Relaxed structures from a DFT study of Y in place of Hf paired with a vacancy of O at the 180° domain wall on (010) in polar orthorhombic (Pca21) HfO2

They can include metastable forms and reference structures, such as a clean host or a free molecule. Learned potentials proposed many of the starting structures, and made any amorphous part.

The defect with the wall at one place (Hf55O111Y, charge +1), relaxed in r2SCAN+rVV10:
167
Lattice="5.0433 5.2312 0 -5.0433 5.2312 0 0.0001 0.0002 35.0619" pbc="T T T"
O -1.279 1.356 0.245
O -3.801 6.467 0.247
O 1.241 6.468 0.246
O -1.279 6.587 0.245
Hf 0.021 2.788 1.166
Hf -2.501 5.039 1.168
Hf 2.543 5.04 1.168
Hf 0.021 8.019 1.166
O -3.143 3.27 2.117
O 1.9 3.27 2.117
O -0.62 4.562 2.116
O -0.62 9.793 2.116
O -0.61 1.945 2.897
O -3.13 5.891 2.898
O 1.913 5.891 2.898
O -0.61 7.176 2.897
Hf 0.046 0.173 3.844
Hf 0.046 5.405 3.844
Hf -2.475 7.667 3.846
Hf 2.568 7.666 3.846
O -1.218 3.857 4.79
O -3.739 3.987 4.79
O 1.305 3.987 4.79
O -1.218 9.088 4.79
O 1.308 1.372 5.226
O -1.213 6.474 5.226
O 3.83 6.474 5.226
O 1.308 6.604 5.225
Hf 0.051 2.794 6.154
Hf -2.471 5.056 6.155
Hf 2.572 5.056 6.156
Hf 0.051 8.025 6.154
O -3.122 3.286 7.118
O 1.921 3.286 7.119
O -0.599 4.569 7.117
O -0.598 9.8 7.117
O -0.598 1.961 7.899
O -3.118 5.898 7.899
O 1.925 5.898 7.899
O -0.598 7.192 7.899
Hf 0.049 0.189 8.831
Hf 0.048 5.42 8.831
Hf -2.473 7.673 8.834
Hf 2.571 7.674 8.833
O 1.276 3.877 9.774
O -1.246 3.991 9.77
O 3.797 3.99 9.77
O 1.277 9.109 9.771
O 1.304 1.381 10.23
O -1.216 6.488 10.232
O 3.827 6.487 10.231
O 1.304 6.612 10.229
Hf 0.002 2.808 11.128
Hf -2.518 5.064 11.129
Hf 2.525 5.065 11.127
Hf 0.005 8.039 11.125
O -1.87 3.297 12.103
O 3.182 3.304 12.108
O -4.39 4.578 12.106
O 0.656 4.575 12.109
O 0.631 1.969 12.882
O -1.888 5.911 12.882
O 3.153 5.909 12.883
O 0.633 7.204 12.879
Hf -0.03 0.191 13.803
Hf -0.019 5.429 13.806
Hf -2.542 7.689 13.801
Hf 2.498 7.687 13.807
O 1.261 3.87 14.788
O -1.265 4.012 14.773
O 3.765 4.015 14.805
O 1.252 9.105 14.784
O -1.29 1.403 15.216
O -3.81 6.483 15.197
O 1.237 6.478 15.202
O -1.29 6.646 15.213
Hf -0.003 2.801 16.108
Hf -2.542 5.093 16.11
Hf 2.507 5.085 16.135
Hf -0.013 8.048 16.134
O -1.816 3.348 17.111
O 0.675 4.546 17.128
O -4.367 4.576 17.134
O 3.238 3.363 17.223
O 0.679 7.175 17.827
O 0.642 1.938 17.866
O -1.879 5.946 17.854
O 3.169 5.913 17.893
Hf -0.044 0.194 18.826
Hf -0.071 5.42 18.761
Hf -2.586 7.694 18.846
Hf 2.531 7.74 18.757
O 1.246 9.097 19.705
O 1.225 3.888 19.794
O -1.298 4.073 19.821
O 3.73 4.02 20.13
O 1.221 6.521 20.12
O -1.307 1.477 20.183
O -3.826 6.463 20.195
O -1.295 6.701 20.22
Hf 2.396 5.253 21.101
Hf 0.128 8.005 21.073
Hf -0.026 2.82 21.192
Hf -2.553 5.101 21.196
O 0.723 9.699 22.065
O -1.817 3.353 22.205
O 0.741 4.548 22.169
O 0.789 1.981 22.819
O 3.089 5.874 22.828
O -1.825 6.105 22.836
O 0.644 7.162 22.836
Y -0.05 0.109 23.882
Hf -0.058 5.378 23.894
Hf 2.463 7.656 23.905
Hf -2.667 7.563 24.125
O 3.637 3.852 24.803
O -1.351 3.992 24.833
O 1.131 3.822 24.871
O 1.225 8.964 24.936
O 1.184 6.401 25.207
O -1.306 6.501 25.317
O 3.674 6.614 25.286
O -3.809 6.5 25.381
Hf 2.44 5.03 26.244
Hf -0.11 2.773 26.283
Hf -2.592 4.988 26.291
Hf -0.077 7.966 26.258
O -1.912 3.277 27.241
O 3.114 3.261 27.191
O 0.602 4.538 27.211
O 0.57 9.76 27.197
O 3.127 5.887 27.939
O 0.63 7.126 27.934
O 0.591 1.919 27.969
O -1.92 5.889 27.966
Hf -0.068 0.148 28.938
Hf -0.067 5.378 28.948
Hf -2.592 7.653 28.939
Hf 2.458 7.637 28.961
O 1.192 3.831 29.874
O -1.328 3.971 29.877
O 3.711 3.973 29.865
O 1.192 9.057 29.864
O -3.841 6.448 30.297
O 1.2 6.447 30.296
O -1.319 6.59 30.296
O 3.723 6.579 30.3
Hf -0.064 2.771 31.26
Hf -2.587 5.037 31.259
Hf 2.457 5.031 31.263
Hf -0.067 8.005 31.258
O -1.93 3.26 32.196
O 3.116 3.262 32.198
O 0.593 4.546 32.198
O 0.591 9.781 32.194
O 0.613 1.934 32.975
O -1.91 5.88 32.973
O 3.132 5.879 32.976
O 0.613 7.165 32.972
Hf -0.033 0.167 33.936
Hf -0.032 5.398 33.937
Hf -2.554 7.651 33.94
Hf 2.489 7.651 33.938
O -1.252 3.85 34.848
O -3.773 3.972 34.846
O 1.27 3.972 34.847
O -1.252 9.081 34.849

The defect with the wall at one place (Hf55O111Y, charge +1), relaxed in r2SCAN+rVV10:
167
Lattice="5.0433 5.2312 0 -5.0433 5.2312 0 0.0001 0.0002 35.0619" pbc="T T T"
O -1.222 1.385 0.216
O -3.745 6.492 0.221
O 1.299 6.491 0.22
O -1.221 6.617 0.219
Hf 0.079 2.813 1.112
Hf -2.441 5.07 1.118
Hf 2.603 5.07 1.115
Hf 0.082 8.045 1.115
O -3.091 3.305 2.093
O 1.943 3.312 2.1
O -0.57 4.583 2.098
O -0.572 9.812 2.097
O -0.546 1.977 2.863
O -3.064 5.918 2.87
O 1.976 5.92 2.87
O -0.543 7.207 2.871
Hf 0.112 0.203 3.792
Hf 0.122 5.431 3.789
Hf -2.409 7.701 3.791
Hf 2.639 7.696 3.793
O -1.155 3.876 4.781
O -3.685 4.021 4.772
O 1.371 4.037 4.801
O -1.171 9.108 4.778
O -1.144 1.249 5.179
O 1.382 1.433 5.191
O -1.135 6.487 5.189
O 1.387 6.654 5.208
Hf 0.103 2.824 6.121
Hf -2.406 5.102 6.099
Hf 2.626 5.11 6.13
Hf 0.095 8.042 6.102
O -3.172 3.383 7.144
O -0.621 9.769 7.122
O 1.864 3.4 7.226
O -0.611 4.564 7.17
O -0.62 1.94 7.782
O -3.061 5.979 7.795
O 1.953 5.937 7.895
O -0.544 7.165 7.859
Hf 0.187 0.199 8.73
Hf -2.409 2.531 8.761
Hf 0.164 5.413 8.839
Hf -2.323 7.742 8.793
O -1.133 3.838 9.803
O -1.097 9.139 9.812
O -3.632 4.149 9.887
O 1.381 1.546 10.04
O -1.093 1.239 10.068
O 1.381 4.131 10.194
O -1.122 6.451 10.202
O 1.396 6.821 10.187
Hf 0.018 2.691 11.111
Hf -2.399 5.16 11.214
Hf 2.701 5.344 11.197
Hf 0.033 8.043 11.211
O -0.715 4.355 12.241
O -3.48 3.663 12.392
O 3.694 4.051 12.387
O -1.028 1.695 12.548
O -3.349 6.55 12.512
O 1.698 5.976 12.802
O -0.677 6.942 12.817
Y -4.908 5.282 13.785
Hf 0.079 5.314 13.911
Hf 2.566 7.632 13.933
Hf -2.264 7.652 13.972
O 1.456 3.945 14.699
O -1.102 3.742 14.828
O -3.587 3.926 14.957
O -1.088 8.955 15.009
O -1.153 6.39 15.227
O 3.848 6.458 15.213
O -3.614 6.57 15.213
O 1.344 6.538 15.252
Hf 0.141 2.694 16.215
Hf 2.676 5.013 16.24
Hf -2.385 5.008 16.275
Hf 0.183 7.976 16.315
O 1.955 3.262 17.17
O -0.523 4.504 17.161
O -0.557 9.754 17.245
O -3.068 3.27 17.268
O -0.567 1.887 17.917
O -3.099 5.893 17.93
O 1.952 5.888 17.917
O -0.594 7.099 17.934
Hf 0.123 0.138 18.948
Hf 0.121 5.353 18.915
Hf -2.41 7.647 18.921
Hf 2.653 7.626 18.956
O -1.129 3.814 19.856
O -3.654 3.968 19.875
O 1.391 3.965 19.855
O -1.137 9.039 19.868
O -1.138 1.202 20.293
O -1.145 6.432 20.275
O -3.661 6.587 20.285
O 1.374 6.566 20.282
Hf 0.124 7.988 21.246
Hf 0.129 2.765 21.253
Hf -2.393 5.03 21.251
Hf 2.646 5.019 21.254
O -3.051 3.249 22.187
O 1.985 3.254 22.191
O -0.529 4.54 22.186
O -0.533 9.766 22.19
O -0.549 1.925 22.965
O -3.072 5.873 22.963
O 1.973 5.872 22.965
O -0.554 7.154 22.963
Hf 0.096 0.158 23.925
Hf 0.098 5.391 23.927
Hf -2.424 7.643 23.931
Hf 2.619 7.645 23.927
O 1.318 3.844 24.84
O -1.205 3.966 24.836
O 1.318 9.075 24.839
O -1.205 9.196 24.838
O -1.175 1.23 25.299
O -1.175 6.462 25.299
O -3.698 6.58 25.297
O 1.344 6.581 25.296
Hf 0.045 2.782 26.218
Hf -2.476 5.035 26.221
Hf 2.568 5.035 26.221
Hf 0.046 8.014 26.218
O -1.831 3.266 27.169
O -4.355 4.558 27.169
O 0.688 4.558 27.169
O -1.831 8.498 27.17
O 0.681 1.942 27.949
O 0.681 7.174 27.95
O -1.843 5.888 27.951
O 3.2 5.888 27.951
Hf 0.026 0.172 28.896
Hf 0.026 5.403 28.896
Hf -2.496 7.664 28.898
Hf 2.547 7.664 28.899
O 1.292 3.856 29.842
O -1.23 3.986 29.841
O 3.813 3.986 29.842
O 1.293 9.088 29.842
O -1.233 1.372 30.277
O -3.756 6.472 30.278
O 1.287 6.473 30.278
O -1.233 6.603 30.277
Hf 0.025 2.794 31.205
Hf -2.496 5.057 31.207
Hf 2.547 5.056 31.207
Hf 0.024 8.026 31.205
O -1.843 3.288 32.17
O -4.368 4.569 32.169
O 0.675 4.569 32.169
O -1.843 8.519 32.17
O 0.679 1.963 32.95
O -1.846 5.899 32.951
O 3.197 5.9 32.95
O 0.678 7.194 32.95
Hf 0.033 0.193 33.882
Hf 0.032 5.424 33.882
Hf -2.489 7.676 33.886
Hf 2.553 7.677 33.885
O -1.194 3.881 34.823
O -3.715 3.995 34.82
O 1.33 3.995 34.821
O -1.194 9.112 34.825

The defect with the wall at one place (Hf55O111Y, charge +1), relaxed in r2SCAN+rVV10:
167
Lattice="5.0433 5.2312 0 -5.0433 5.2312 0 0.0001 0.0002 35.0619" pbc="T T T"
O -1.275 1.369 0.233
O -3.798 6.477 0.235
O 1.245 6.477 0.235
O -1.276 6.6 0.233
Hf 0.026 2.798 1.141
Hf -2.495 5.052 1.143
Hf 2.548 5.051 1.143
Hf 0.026 8.03 1.141
O -3.139 3.284 2.106
O 1.904 3.283 2.105
O -0.616 4.571 2.105
O -0.616 9.802 2.105
O -0.6 1.958 2.886
O -3.119 5.9 2.886
O 1.924 5.9 2.886
O -0.6 7.19 2.886
Hf 0.056 0.185 3.819
Hf 0.055 5.416 3.818
Hf -2.466 7.677 3.821
Hf 2.578 7.677 3.82
O -1.213 3.868 4.778
O -3.734 3.998 4.779
O 1.309 3.997 4.776
O -1.212 9.1 4.779
O -1.2 1.251 5.215
O 1.32 1.384 5.214
O -1.201 6.484 5.214
O 1.32 6.616 5.212
Hf 0.058 2.804 6.13
Hf -2.461 5.068 6.132
Hf 2.578 5.068 6.128
Hf 0.06 8.035 6.127
O -3.115 3.299 7.107
O 1.927 3.299 7.104
O -0.587 4.579 7.104
O -0.598 9.803 7.112
O -0.585 1.971 7.89
O -3.108 5.906 7.887
O 1.94 5.907 7.885
O -0.585 7.204 7.887
Hf 0.056 0.196 8.808
Hf 0.064 5.434 8.809
Hf -2.457 7.685 8.803
Hf 2.582 7.683 8.81
O -1.23 4.002 9.749
O 1.297 3.889 9.762
O 3.802 3.997 9.778
O 1.289 9.122 9.76
O -1.203 1.263 10.227
O 1.32 1.396 10.208
O -1.204 6.504 10.222
O 1.321 6.624 10.215
Hf 0.023 2.813 11.091
Hf -2.515 5.088 11.093
Hf 2.537 5.075 11.118
Hf 0.017 8.056 11.115
O -1.829 3.325 12.07
O -4.377 4.598 12.096
O 0.665 4.57 12.089
O -1.819 8.574 12.179
O 0.66 7.195 12.836
O 0.628 1.957 12.868
O -1.893 5.93 12.859
O 3.155 5.896 12.898
Hf -0.063 5.427 13.747
Hf 2.539 7.738 13.74
Hf -0.034 0.203 13.81
Hf -2.576 7.692 13.829
O 1.258 9.107 14.681
O 1.235 3.896 14.77
O -1.287 4.067 14.797
O 3.739 4.014 15.103
O 1.236 6.527 15.108
O -1.294 1.473 15.169
O -3.814 6.472 15.182
O -1.282 6.697 15.209
Hf 2.407 5.251 16.08
Hf 0.139 8.009 16.052
Hf -0.017 2.823 16.172
Hf -2.542 5.1 16.175
O 0.727 9.705 17.041
O 0.744 4.553 17.146
O -1.815 3.35 17.182
O 0.79 1.986 17.804
O 3.088 5.872 17.811
O -1.828 6.1 17.822
O 0.64 7.168 17.82
Y -0.046 0.11 18.862
Hf -0.055 5.38 18.875
Hf 2.465 7.657 18.886
Hf -2.664 7.563 19.108
O 3.64 3.853 19.786
O -1.348 3.993 19.813
O 1.134 3.824 19.852
O 1.228 8.966 19.918
O 1.188 6.402 20.188
O -1.303 6.502 20.299
O 3.677 6.615 20.267
O -3.806 6.501 20.363
Hf 2.443 5.031 21.225
Hf -0.074 7.967 21.24
Hf -0.107 2.774 21.264
Hf -2.589 4.989 21.273
O -1.907 3.28 22.224
O 3.119 3.264 22.175
O 0.607 4.537 22.194
O 0.575 9.759 22.18
O 0.593 1.919 22.95
O -1.918 5.89 22.947
O 3.129 5.89 22.919
O 0.632 7.125 22.914
Hf -0.069 0.148 23.919
Hf -0.068 5.377 23.929
Hf 2.456 7.639 23.942
Hf -2.594 7.655 23.92
O 1.189 3.827 24.862
O -1.331 3.977 24.864
O 3.708 3.978 24.853
O 1.189 9.053 24.852
O -3.843 6.443 25.275
O 1.198 6.441 25.274
O -1.32 6.597 25.274
O 3.722 6.586 25.278
Hf -0.064 2.768 26.245
Hf -2.587 5.041 26.244
Hf 2.458 5.035 26.248
Hf -0.067 8.002 26.243
O -1.907 3.276 27.2
O 3.138 3.278 27.201
O 0.615 4.532 27.203
O 0.613 9.766 27.198
O 0.627 1.916 27.94
O -1.896 5.899 27.938
O 3.146 5.898 27.941
O 0.627 7.147 27.937
Hf -0.051 0.159 28.921
Hf -0.051 5.391 28.921
Hf -2.573 7.659 28.924
Hf 2.47 7.659 28.922
O 1.211 3.839 29.86
O -1.312 3.983 29.859
O 3.731 3.983 29.859
O 1.211 9.071 29.859
O -1.308 1.366 30.285
O -3.831 6.458 30.286
O 1.212 6.458 30.285
O -1.309 6.597 30.285
Hf -0.052 2.782 31.234
Hf -2.572 5.046 31.236
Hf 2.471 5.046 31.236
Hf -0.051 8.014 31.234
O -1.915 3.274 32.185
O 3.129 3.275 32.185
O 0.605 4.558 32.185
O 0.605 9.789 32.185
O 0.618 1.947 32.963
O -1.905 5.889 32.964
O 3.138 5.889 32.964
O 0.618 7.178 32.963
Hf -0.027 0.178 33.911
Hf -0.027 5.41 33.911
Hf -2.548 7.662 33.913
Hf 2.495 7.662 33.913
O -1.249 3.863 34.837
O -3.769 3.981 34.835
O 1.274 3.981 34.835
O -1.249 9.095 34.837

The defect with the wall at one place (Hf55O111Y, charge +1), relaxed in r2SCAN+rVV10:
167
Lattice="5.0433 5.2312 0 -5.0433 5.2312 0 0.0001 0.0002 35.0619" pbc="T T T"
O -1.282 1.371 0.233
O -3.805 6.48 0.235
O 1.238 6.48 0.235
O -1.282 6.603 0.233
Hf 0.019 2.801 1.141
Hf -2.503 5.055 1.143
Hf 2.541 5.055 1.143
Hf 0.019 8.033 1.141
O -3.15 3.289 2.107
O 1.894 3.289 2.107
O -0.626 4.573 2.106
O -0.626 9.804 2.107
O -0.609 1.962 2.884
O -3.128 5.904 2.885
O 1.914 5.904 2.885
O -0.609 7.193 2.884
Hf 0.048 0.189 3.818
Hf 0.047 5.42 3.817
Hf -2.474 7.682 3.82
Hf 2.57 7.682 3.82
O -1.223 3.869 4.782
O -3.743 4.007 4.785
O 1.3 4.006 4.782
O -1.222 9.102 4.784
O 1.311 1.397 5.21
O -1.21 6.483 5.21
O 3.834 6.481 5.211
O 1.311 6.628 5.209
Hf 0.045 2.806 6.132
Hf -2.475 5.077 6.134
Hf 2.565 5.077 6.131
Hf 0.047 8.038 6.129
O -3.155 3.324 7.133
O 1.887 3.323 7.129
O -0.626 4.57 7.123
O -0.639 9.793 7.134
O -0.618 1.964 7.871
O -3.134 5.936 7.867
O 1.91 5.932 7.867
O -0.613 7.194 7.869
Hf 0.059 0.2 8.805
Hf 0.065 5.43 8.806
Hf -2.451 7.703 8.806
Hf 2.581 7.696 8.814
O -1.209 3.883 9.778
O -3.739 4.03 9.785
O 1.32 4.025 9.788
O -1.2 9.107 9.819
O -1.183 1.25 10.222
O 1.337 1.414 10.202
O -1.183 6.494 10.213
O 1.329 6.639 10.21
Hf 0.076 2.818 11.11
Hf -2.461 5.097 11.111
Hf 2.584 5.079 11.143
Hf 0.064 8.04 11.137
O -3.106 3.321 12.07
O 1.912 3.318 12.132
O -0.623 4.578 12.113
O -0.647 9.773 12.229
O -0.553 1.977 12.863
O -3.118 5.937 12.884
O 1.926 5.935 12.872
O -0.599 7.22 12.903
Hf -2.394 2.497 13.737
Hf 0.11 0.222 13.843
Hf 0.039 5.42 13.79
Hf -2.451 7.703 13.84
O -3.744 3.893 14.672
O 1.274 3.922 14.757
O -1.24 4.006 14.779
O 1.372 6.669 15.138
O -1.176 1.273 15.183
O 1.358 1.419 15.226
O 3.731 3.896 15.155
O -1.152 6.493 15.24
Hf 2.438 5.236 16.077
Hf 0.177 8.009 16.075
Hf 0.024 2.82 16.169
Hf -2.485 5.074 16.17
O -4.312 4.514 17.008
O -1.835 3.3 17.147
O 0.707 4.578 17.114
O 0.763 2.014 17.845
O 3.053 5.832 17.84
O -1.85 6.076 17.845
O 0.613 7.193 17.863
Y -0.036 0.106 18.858
Hf -0.043 5.383 18.884
Hf 2.476 7.648 18.896
Hf -2.655 7.559 19.115
O 3.657 3.845 19.795
O -1.335 3.982 19.802
O 1.151 3.833 19.852
O 1.244 8.97 19.916
O 1.202 6.408 20.203
O -1.289 6.493 20.307
O 3.692 6.607 20.27
O -3.795 6.5 20.372
Hf 2.457 5.028 21.227
Hf -0.062 7.968 21.241
Hf -0.094 2.772 21.264
Hf -2.577 4.985 21.273
O -1.899 3.274 22.22
O 3.127 3.26 22.178
O 0.614 4.536 22.195
O 0.586 9.758 22.182
O 3.135 5.887 22.923
O 0.636 7.125 22.92
O 0.597 1.918 22.952
O -1.915 5.886 22.951
Hf -0.063 0.147 23.92
Hf -0.062 5.376 23.929
Hf 2.462 7.637 23.943
Hf -2.588 7.653 23.923
O 1.195 3.826 24.863
O -1.326 3.974 24.864
O 3.714 3.976 24.854
O 1.195 9.052 24.853
O -3.838 6.442 25.278
O 1.204 6.441 25.276
O -1.314 6.595 25.276
O 3.727 6.584 25.28
Hf -0.06 2.768 26.245
Hf -2.582 5.04 26.245
Hf 2.462 5.034 26.249
Hf -0.062 8.002 26.244
O -1.904 3.276 27.201
O 3.142 3.277 27.202
O 0.618 4.532 27.203
O 0.617 9.766 27.2
O 0.628 1.916 27.941
O -1.895 5.899 27.939
O 3.148 5.898 27.942
O 0.628 7.147 27.938
Hf -0.05 0.16 28.921
Hf -0.05 5.391 28.921
Hf -2.573 7.659 28.924
Hf 2.471 7.66 28.922
O 1.211 3.84 29.861
O -1.312 3.984 29.86
O 3.731 3.984 29.86
O 1.21 9.072 29.86
O -1.309 1.366 30.286
O -3.831 6.459 30.287
O 1.211 6.459 30.286
O -1.309 6.598 30.286
Hf -0.053 2.784 31.234
Hf -2.574 5.047 31.236
Hf 2.469 5.047 31.236
Hf -0.053 8.015 31.234
O -1.917 3.276 32.186
O 3.126 3.276 32.186
O 0.602 4.56 32.185
O 0.603 9.791 32.185
O 0.614 1.949 32.963
O -1.909 5.891 32.964
O 3.134 5.891 32.964
O 0.614 7.18 32.963
Hf -0.032 0.181 33.911
Hf -0.032 5.412 33.911
Hf -2.554 7.665 33.913
Hf 2.49 7.665 33.913
O -1.255 3.866 34.837
O -3.775 3.984 34.835
O 1.268 3.984 34.835
O -1.255 9.098 34.837

The defect with the wall at one place (Hf55O111Y, charge +1), relaxed in r2SCAN+rVV10:
167
Lattice="5.0433 5.2312 0 -5.0433 5.2312 0 0.0001 0.0002 35.0619" pbc="T T T"
O -1.211 1.366 0.23
O -3.735 6.475 0.233
O 1.308 6.475 0.233
O -1.211 6.597 0.229
Hf 0.087 2.797 1.137
Hf -2.434 5.052 1.141
Hf 2.608 5.052 1.141
Hf 0.087 8.028 1.136
O -3.086 3.288 2.103
O 1.958 3.288 2.104
O -0.56 4.571 2.103
O -0.56 9.802 2.103
O -0.549 1.964 2.881
O -3.067 5.903 2.882
O 1.976 5.904 2.882
O -0.549 7.195 2.881
Hf 0.105 0.191 3.812
Hf 0.104 5.422 3.813
Hf -2.416 7.683 3.817
Hf 2.627 7.683 3.816
O -1.169 3.874 4.78
O -3.689 4.01 4.779
O 1.355 4.01 4.78
O -1.169 9.105 4.782
O -1.155 1.252 5.204
O -1.155 6.484 5.207
O -3.679 6.634 5.206
O 1.365 6.632 5.205
Hf 0.095 2.811 6.123
Hf -2.427 5.083 6.13
Hf 2.617 5.084 6.127
Hf 0.098 8.042 6.127
O -3.11 3.331 7.125
O 1.924 3.338 7.132
O -0.589 4.569 7.13
O -0.591 9.799 7.129
O -0.574 1.97 7.856
O -3.092 5.94 7.862
O 1.949 5.942 7.863
O -0.571 7.199 7.863
Hf 0.103 0.208 8.801
Hf 0.114 5.437 8.799
Hf -2.417 7.711 8.801
Hf 2.631 7.708 8.805
O -1.164 3.882 9.798
O -3.693 4.036 9.787
O 1.363 4.051 9.816
O -1.18 9.112 9.792
O -1.149 1.256 10.187
O 1.377 1.446 10.202
O -1.141 6.494 10.199
O 1.381 6.667 10.216
Hf 0.097 2.835 11.132
Hf -2.414 5.114 11.113
Hf 2.619 5.12 11.14
Hf 0.087 8.053 11.114
O -0.622 9.787 12.126
O -3.179 3.392 12.153
O 1.861 3.409 12.234
O -0.617 4.58 12.18
O -0.632 1.956 12.795
O -3.072 5.989 12.816
O 1.937 5.95 12.904
O -0.56 7.183 12.875
Hf 0.167 0.213 13.741
Hf -2.429 2.54 13.772
Hf 0.143 5.436 13.847
Hf -2.349 7.755 13.814
O -1.155 3.861 14.803
O -1.116 9.164 14.802
O -3.656 4.146 14.889
O -1.115 1.262 15.08
O 1.361 1.545 15.072
O 1.372 4.128 15.179
O -1.136 6.482 15.227
O 1.382 6.822 15.206
Hf -0.007 2.722 16.116
Hf -2.415 5.163 16.215
Hf 2.685 5.344 16.186
Hf 0.023 8.07 16.214
O -0.705 4.4 17.22
O -3.47 3.681 17.392
O 3.711 4.071 17.359
O -3.305 6.544 17.546
O -1.008 1.726 17.571
O 1.722 5.938 17.836
O -0.631 7.003 17.876
Y -4.927 5.292 18.789
Hf 0.045 5.334 18.929
Hf 2.522 7.603 18.944
Hf -2.29 7.661 18.993
O 1.309 3.787 19.667
O -1.238 3.925 19.824
O 1.338 8.968 19.974
O -1.198 9.15 19.98
O -1.228 1.285 20.22
O -3.644 6.53 20.241
O -1.189 6.445 20.276
O 1.306 6.488 20.273
Hf 0.057 2.708 21.193
Hf -2.486 4.979 21.266
Hf 2.579 5.023 21.252
Hf 0.051 7.974 21.301
O 0.711 4.5 22.113
O -1.772 3.232 22.204
O -4.316 4.501 22.235
O -1.823 8.472 22.226
O 0.719 1.879 22.918
O -1.786 5.862 22.94
O 3.252 5.864 22.929
O 0.743 7.096 22.961
Hf 0.046 0.132 23.943
Hf 0.051 5.339 23.907
Hf -2.481 7.619 23.933
Hf 2.578 7.632 23.934
O 1.297 3.802 24.845
O -1.219 3.955 24.865
O 1.306 9.03 24.867
O -1.221 9.187 24.865
O -1.211 1.341 25.279
O -3.735 6.423 25.284
O 1.312 6.411 25.279
O -1.202 6.557 25.274
Hf 0.043 2.753 26.247
Hf -2.476 5.015 26.249
Hf 2.563 5.016 26.247
Hf 0.043 7.973 26.239
O -1.8 3.257 27.205
O -4.327 4.512 27.203
O 0.719 4.512 27.202
O -1.807 8.481 27.198
O 0.723 1.897 27.942
O -1.8 5.88 27.943
O 3.243 5.88 27.94
O 0.724 7.127 27.94
Hf 0.043 0.141 28.918
Hf 0.043 5.374 28.92
Hf -2.481 7.643 28.922
Hf 2.562 7.643 28.923
O 1.3 3.825 29.859
O -1.223 3.969 29.859
O 3.82 3.968 29.858
O 1.301 9.055 29.86
O -1.22 1.35 30.285
O -3.743 6.445 30.286
O 1.3 6.445 30.287
O -1.219 6.582 30.286
Hf 0.032 2.771 31.23
Hf -2.488 5.034 31.234
Hf 2.555 5.033 31.234
Hf 0.032 8.003 31.23
O -1.835 3.263 32.184
O -4.361 4.55 32.182
O 0.683 4.549 32.182
O -1.835 8.494 32.184
O 0.692 1.939 32.962
O -1.834 5.881 32.963
O 3.21 5.881 32.963
O 0.692 7.17 32.962
Hf 0.042 0.172 33.906
Hf 0.042 5.403 33.906
Hf -2.48 7.657 33.91
Hf 2.564 7.657 33.91
O -1.185 3.861 34.836
O -3.704 3.978 34.832
O 1.339 3.978 34.832
O -1.185 9.092 34.835
